Relaxed surfaces of Hf2ZrSc2Si3 (Cmcm)

Miller indices refer to the conventional cell with roughly a = 13.7 Å, b = 7.9 Å, c = 5.7 Å. A slab's termination, or an adsorbate's site, needn't be the most stable one. Unless it was free, the lattice is the bulk crystal's, which may come from another functional.

A (110) slab (8 Hf, 8 Sc, 12 Si and 4 Zr atoms), relaxed in r2SCAN with the first 12 atoms held:
32
Lattice="5.6406 0 0 0 7.9178 0 0 0 26.9727" pbc="T T F"
Zr 4.23 3.045 10.949
Sc 1.41 5.015 10.948
Si 4.23 0.892 12.644
Sc 1.41 2.047 12.646
Sc 4.23 5.977 12.629
Si 1.41 7.131 12.631
Sc 4.23 3.009 14.327
Zr 1.41 4.978 14.326
Hf 0 0.014 14.925
Hf 2.82 0.014 14.925
Si 1.41 2.425 15.324
Si 4.23 5.542 15.311
Sc 4.23 6.887 7.643
Zr 1.41 1.178 7.695
Hf 2.822 4.028 8.196
Hf 5.639 4.028 8.196
Si 4.23 1.616 8.299
Si 1.41 6.457 8.271
Si 1.41 2.508 10.035
Si 4.23 5.592 10.012
Hf 0.003 0.09 10.286
Hf 2.818 0.09 10.286
Si 4.23 1.569 16.846
Si 1.41 6.416 16.844
Hf 0.003 3.995 17.168
Hf 2.818 3.995 17.168
Sc 1.41 1.046 17.734
Zr 4.23 6.913 17.716
Si 1.41 3.07 19.384
Si 4.23 4.917 19.413
Sc 4.23 2.253 19.493
Sc 1.41 5.734 19.492

A (100) slab (8 Hf, 8 Sc, 12 Si and 4 Zr atoms), relaxed in r2SCAN with the first 12 atoms held:
32
Lattice="5.6406 0 0 0 7.8649 0 0 0 27.0347" pbc="T T F"
Si 4.23 2.389 11.661
Si 1.41 5.476 11.661
Hf 0 0 12.106
Hf 2.82 0 12.106
Sc 1.41 2.964 12.662
Sc 4.23 4.901 12.662
Si 1.41 0.852 14.372
Zr 4.23 1.987 14.372
Zr 1.41 5.878 14.372
Si 4.23 7.013 14.372
Sc 1.41 2.964 16.082
Sc 4.23 4.901 16.082
Zr 1.41 2.246 7.551
Si 4.23 2.973 7.567
Si 1.41 4.891 7.567
Zr 4.23 5.619 7.551
Sc 4.23 0.971 9.249
Sc 1.41 6.894 9.249
Hf 0 3.932 9.778
Hf 2.82 3.932 9.778
Si 1.41 1.521 10.168
Si 4.23 6.344 10.168
Hf 0 0 16.714
Hf 2.82 0 16.714
Si 4.23 2.414 17.023
Si 1.41 5.451 17.023
Si 1.41 1.52 18.719
Si 4.23 6.345 18.719
Hf 0 3.932 18.871
Hf 2.82 3.932 18.871
Sc 4.23 1.09 19.383
Sc 1.41 6.775 19.383

A (001) slab (16 Hf, 16 Sc, 24 Si and 8 Zr atoms), relaxed in r2SCAN:
64
Lattice="7.9178 0 0 0.1055 13.6526 0 0 0 26.2811" pbc="T T F"
Hf 0.324 9.163 7.611
Hf 3.96 11.238 7.616
Si 5.668 9.495 8.672
Si 4.931 13.557 8.801
Si 0.933 6.886 8.861
Zr 6.882 1.77 9.038
Si 1.523 2.613 9.009
Si 5.519 4.16 9.021
Sc 2.978 5.059 9.005
Si 1.651 11.009 9.026
Sc 6.051 6.82 9.071
Zr 3.043 8.627 9.099
Sc 7.023 11.887 9.128
Sc 2.114 13.644 9.105
Hf 3.978 2.216 10.143
Hf 0.038 4.577 10.144
Hf 7.976 9.126 10.348
Hf 4.084 11.339 10.355
Sc 5.922 0.012 11.73
Sc 0.991 1.697 11.745
Si 6.382 2.689 11.662
Si 2.416 4.12 11.661
Zr 4.969 5.123 11.733
Sc 2.025 6.804 11.721
Si 7.119 6.832 11.727
Sc 5.03 8.531 11.794
Si 2.482 9.494 11.768
Si 6.453 10.99 11.818
Zr 1.094 11.951 11.825
Si 3.218 13.651 11.773
Hf 4.005 2.309 13.091
Hf 7.926 4.538 13.093
Hf 0.097 9.114 13.188
Hf 4.018 11.343 13.19
Si 4.805 0.002 14.508
Zr 6.93 1.702 14.457
Si 1.57 2.663 14.463
Si 5.541 4.158 14.513
Sc 2.993 5.122 14.488
Zr 3.054 8.53 14.548
Sc 7.032 11.955 14.537
Si 0.905 6.821 14.554
Sc 5.998 6.849 14.56
Si 5.608 9.532 14.621
Si 1.641 10.963 14.619
Sc 2.101 13.641 14.552
Hf 3.939 2.314 15.926
Hf 0.048 4.527 15.933
Hf 7.985 9.075 16.137
Hf 4.045 11.437 16.138
Sc 5.909 0.008 17.176
Sc 1 1.766 17.153
Zr 4.98 5.025 17.182
Sc 1.973 6.833 17.21
Zr 1.141 11.883 17.243
Si 6.372 2.643 17.255
Sc 5.045 8.594 17.276
Si 2.504 9.493 17.26
Si 6.5 11.04 17.273
Si 7.09 6.767 17.421
Si 3.092 0.095 17.48
Si 2.355 4.158 17.61
Hf 4.064 2.414 18.665
Hf 7.7 4.49 18.67

A (312) slab (20 Hf, 20 Sc, 30 Si and 10 Zr atoms), relaxed in r2SCAN:
80
Lattice="9.7215 0 0 0.0859 13.6527 0 0 0 25.5112" pbc="T T F"
Si 8.425 0.032 7.727
Sc 3.394 12.002 7.801
Zr 3.263 1.716 7.878
Si 7.4 4.182 7.856
Si 7.537 9.53 8.013
Hf 9.467 2.472 8.134
Hf 4.727 4.504 8.142
Hf 9.572 11.254 8.106
Hf 4.817 9.192 8.153
Si 2.039 4.103 8.348
Sc 7.375 6.848 8.284
Sc 2.344 6.859 8.366
Si 2.12 9.603 8.376
Si 1.194 0.015 8.574
Sc 6.473 1.714 8.765
Zr 6.564 11.988 8.817
Si 4.899 6.85 9.579
Sc 9.696 5.127 9.862
Zr 9.746 8.596 9.878
Si 4.403 2.683 10.233
Si 4.395 11.012 10.19
Hf 1.622 2.193 10.368
Hf 1.623 11.487 10.42
Sc 4.078 0.021 10.512
Sc 8.819 0.024 10.514
Hf 6.421 4.614 10.476
Hf 6.423 9.097 10.523
Si 8.551 2.72 10.723
Si 8.569 10.982 10.7
Zr 3.261 5.133 11.035
Sc 3.266 8.547 11.009
Si 7.996 6.841 11.07
Si 1.766 0.015 12.147
Zr 6.475 1.723 12.196
Sc 6.54 11.963 12.217
Si 1.125 4.14 12.417
Si 1.205 9.525 12.475
Sc 0.854 6.835 12.697
Hf 8.165 9.078 12.742
Hf 3.241 2.331 12.752
Hf 8.091 4.595 12.77
Sc 5.681 6.839 12.814
Hf 3.294 11.343 12.76
Si 5.329 4.149 13.036
Si 5.41 9.533 13.094
Sc 9.716 1.711 13.294
Zr 9.781 11.95 13.315
Si 4.683 0.006 13.364
Si 8.26 6.832 14.441
Sc 3.269 5.126 14.502
Zr 3.273 8.54 14.476
Si 7.687 2.691 14.812
Si 7.705 10.953 14.788
Sc 2.371 0 14.999
Hf 0.112 4.577 14.988
Hf 0.114 9.059 15.035
Sc 7.438 13.649 14.998
Hf 4.912 2.187 15.091
Hf 4.913 11.481 15.143
Si 2.14 2.662 15.322
Si 2.132 10.991 15.278
Zr 6.51 5.077 15.633
Sc 6.56 8.547 15.649
Si 1.635 6.824 15.932
Zr 9.693 1.685 16.694
Sc 9.784 11.959 16.746
Si 5.254 0.005 16.937
Si 4.414 4.07 17.135
Sc 4.19 6.814 17.145
Sc 8.882 6.825 17.227
Si 4.496 9.57 17.163
Hf 6.684 2.42 17.405
Hf 1.717 4.481 17.358
Hf 1.807 9.169 17.369
Hf 6.789 11.201 17.378
Si 8.719 4.144 17.498
Zr 3.271 11.957 17.634
Sc 3.141 1.671 17.71
Si 8.856 9.491 17.655
Si 7.831 13.641 17.784

A (011) slab (20 Hf, 20 Sc, 30 Si and 10 Zr atoms), relaxed in r2SCAN:
80
Lattice="9.6784 0 0 0 13.7444 0 0 0 25.4661" pbc="T T F"
Si 0.386 0 7.717
Sc 4.836 1.718 7.803
Sc 4.836 12.026 7.803
Si 8.957 4.2 7.868
Si 8.957 9.545 7.868
Hf 1.364 2.466 8.122
Hf 6.296 4.678 8.148
Hf 6.296 9.066 8.148
Hf 1.364 11.279 8.122
Si 3.627 4.121 8.331
Zr 8.794 6.872 8.325
Si 3.627 9.624 8.331
Zr 3.979 6.872 8.43
Si 2.791 0 8.561
Sc 8.088 1.71 8.78
Sc 8.088 12.035 8.78
Sc 1.558 5.135 9.838
Si 6.469 6.872 9.797
Sc 1.558 8.609 9.838
Si 5.946 2.696 10.134
Si 5.946 11.048 10.134
Hf 3.18 2.162 10.387
Hf 3.18 11.582 10.387
Zr 0.745 0 10.537
Zr 5.664 0 10.458
Hf 7.98 4.606 10.489
Hf 7.98 9.138 10.489
Si 0.428 2.717 10.706
Si 0.428 11.027 10.706
Sc 4.821 5.14 11.043
Si 9.526 6.872 11.047
Sc 4.821 8.604 11.043
Si 3.365 0 12.128
Sc 8.054 1.723 12.159
Sc 8.054 12.021 12.159
Si 2.736 4.144 12.417
Si 2.736 9.6 12.417
Hf 4.839 2.308 12.733
Hf 0 4.662 12.733
Zr 2.453 6.872 12.675
Hf 0 9.083 12.733
Hf 4.839 11.437 12.733
Zr 7.225 6.872 12.791
Si 6.942 4.144 13.049
Si 6.942 9.6 13.049
Si 6.313 0 13.338
Sc 1.625 1.723 13.307
Sc 1.625 12.021 13.307
Sc 4.858 5.14 14.423
Si 0.153 6.872 14.419
Sc 4.858 8.604 14.423
Si 9.25 2.717 14.76
Si 9.25 11.027 14.76
Zr 8.934 0 14.929
Zr 4.014 0 15.008
Hf 1.699 4.606 14.977
Hf 1.699 9.138 14.977
Hf 6.499 2.162 15.079
Hf 6.499 11.582 15.079
Si 3.733 2.696 15.332
Si 3.733 11.048 15.332
Sc 8.121 5.135 15.628
Sc 8.121 8.609 15.628
Si 3.21 6.872 15.669
Sc 1.591 1.71 16.686
Sc 1.591 12.035 16.686
Si 6.887 0 16.905
Zr 5.699 6.872 17.036
Si 6.052 4.121 17.136
Zr 0.884 6.872 17.142
Si 6.052 9.624 17.136
Hf 8.314 2.466 17.344
Hf 3.383 4.678 17.318
Hf 3.383 9.066 17.318
Hf 8.314 11.279 17.344
Si 0.722 4.2 17.598
Si 0.722 9.545 17.598
Si 9.293 0 17.749
Sc 4.843 1.718 17.663
Sc 4.843 12.026 17.663

A (101) slab (16 Hf, 16 Sc, 24 Si and 8 Zr atoms), relaxed in r2SCAN:
64
Lattice="7.8649 0 0 0 14.8568 0 0 0 24.8859" pbc="T T F"
Si 2.517 6.668 7.568
Si 1.416 14.096 7.568
Sc 4.969 7.406 8.036
Sc 6.828 14.834 8.036
Hf 3.784 4.396 8.102
Hf 0.148 11.825 8.102
Si 4.757 1.653 8.525
Si 7.041 9.082 8.525
Zr 2.025 1.547 8.743
Zr 1.907 8.976 8.743
Hf 0.146 6.433 8.835
Hf 3.786 13.862 8.835
Sc 6.838 3.177 9.365
Sc 4.959 10.605 9.365
Si 1.514 4.081 9.594
Si 2.418 11.509 9.594
Si 5.498 5.499 9.926
Si 6.299 12.927 9.926
Sc 2.969 6.388 10.502
Sc 0.963 13.817 10.502
Hf 3.924 3.194 10.702
Hf 0.008 10.622 10.702
Zr 5.87 0.519 11.141
Zr 5.927 7.947 11.141
Si 3.07 0.524 11.151
Si 0.863 7.953 11.151
Hf 7.818 5.336 11.539
Hf 3.979 12.765 11.539
Sc 0.982 2.123 11.829
Sc 2.951 9.552 11.829
Si 6.31 3.007 12.199
Si 5.487 10.436 12.199
Si 2.378 4.421 12.687
Si 1.555 11.849 12.687
Sc 4.914 5.305 13.056
Sc 6.883 12.733 13.056
Hf 3.886 2.092 13.347
Hf 0.047 9.521 13.347
Zr 1.938 6.909 13.745
Si 7.002 6.904 13.735
Zr 1.994 14.338 13.745
Si 4.795 14.332 13.735
Hf 7.857 4.234 14.184
Hf 3.94 11.663 14.184
Sc 6.902 1.04 14.384
Sc 4.896 8.468 14.384
Si 1.565 1.93 14.96
Si 2.367 9.358 14.96
Si 5.446 3.347 15.292
Si 6.351 10.776 15.292
Sc 2.906 4.252 15.521
Sc 1.026 11.68 15.521
Hf 4.079 0.995 16.051
Zr 5.958 5.881 16.143
Hf 7.719 8.423 16.051
Zr 5.84 13.31 16.143
Si 0.824 5.775 16.361
Si 3.108 13.203 16.361
Sc 1.037 0.023 16.85
Hf 7.717 3.032 16.784
Sc 2.896 7.451 16.85
Hf 4.08 10.46 16.784
Si 6.449 0.761 17.318
Si 5.348 8.189 17.318

A (110) slab (16 Hf, 16 Sc, 24 Si and 8 Zr atoms), relaxed in r2SCAN:
64
Lattice="5.6406 0 0 0 15.8356 0 0 0 28.67" pbc="T T F"
Sc 1.41 1.598 7.431
Sc 4.23 14.246 7.445
Si 1.41 14.822 7.54
Si 4.23 1.029 7.567
Sc 4.23 2.953 9.311
Sc 4.23 10.799 9.296
Zr 1.41 12.925 9.335
Zr 1.41 5.091 9.366
Hf 2.821 0.008 9.807
Hf 5.64 0.008 9.807
Hf 0 7.931 9.88
Hf 2.82 7.931 9.88
Si 1.41 2.469 10.031
Si 4.23 5.552 10.061
Si 1.41 10.329 10.057
Si 4.23 13.395 10.067
Si 4.23 1.571 11.672
Si 1.41 6.419 11.729
Si 4.23 9.491 11.702
Si 1.41 14.317 11.699
Hf 0.005 4.001 11.995
Hf 2.815 4.001 11.995
Hf 2.824 11.904 12.016
Hf 5.637 11.904 12.016
Sc 1.41 1.025 12.614
Zr 4.23 6.934 12.646
Zr 4.23 14.844 12.636
Sc 1.41 8.94 12.654
Sc 4.23 1.974 14.323
Si 1.41 3.125 14.317
Si 4.23 4.779 14.335
Sc 1.41 5.915 14.345
Sc 4.23 9.921 14.325
Si 1.41 11.057 14.335
Sc 1.41 13.862 14.347
Si 4.23 12.71 14.353
Zr 1.41 0.991 16.034
Sc 4.23 6.896 16.016
Zr 1.41 8.902 16.024
Sc 4.23 14.81 16.056
Hf 0.003 3.932 16.654
Hf 2.817 3.932 16.654
Hf 2.825 11.834 16.675
Hf 5.636 11.834 16.675
Si 4.23 9.416 16.941
Si 4.23 1.519 16.971
Si 1.41 6.345 16.968
Si 1.41 14.265 16.998
Si 1.41 2.44 18.603
Si 4.23 5.506 18.613
Si 1.41 10.283 18.609
Si 4.23 13.366 18.639
Hf 0 7.905 18.79
Hf 2.82 7.905 18.79
Hf 0.001 15.827 18.863
Hf 2.82 15.827 18.863
Zr 4.23 2.911 19.335
Zr 4.23 10.744 19.304
Sc 1.41 5.037 19.374
Sc 1.41 12.882 19.359
Si 4.23 1.013 21.13
Si 1.41 14.806 21.103
Sc 1.41 1.59 21.225
Sc 4.23 14.238 21.239
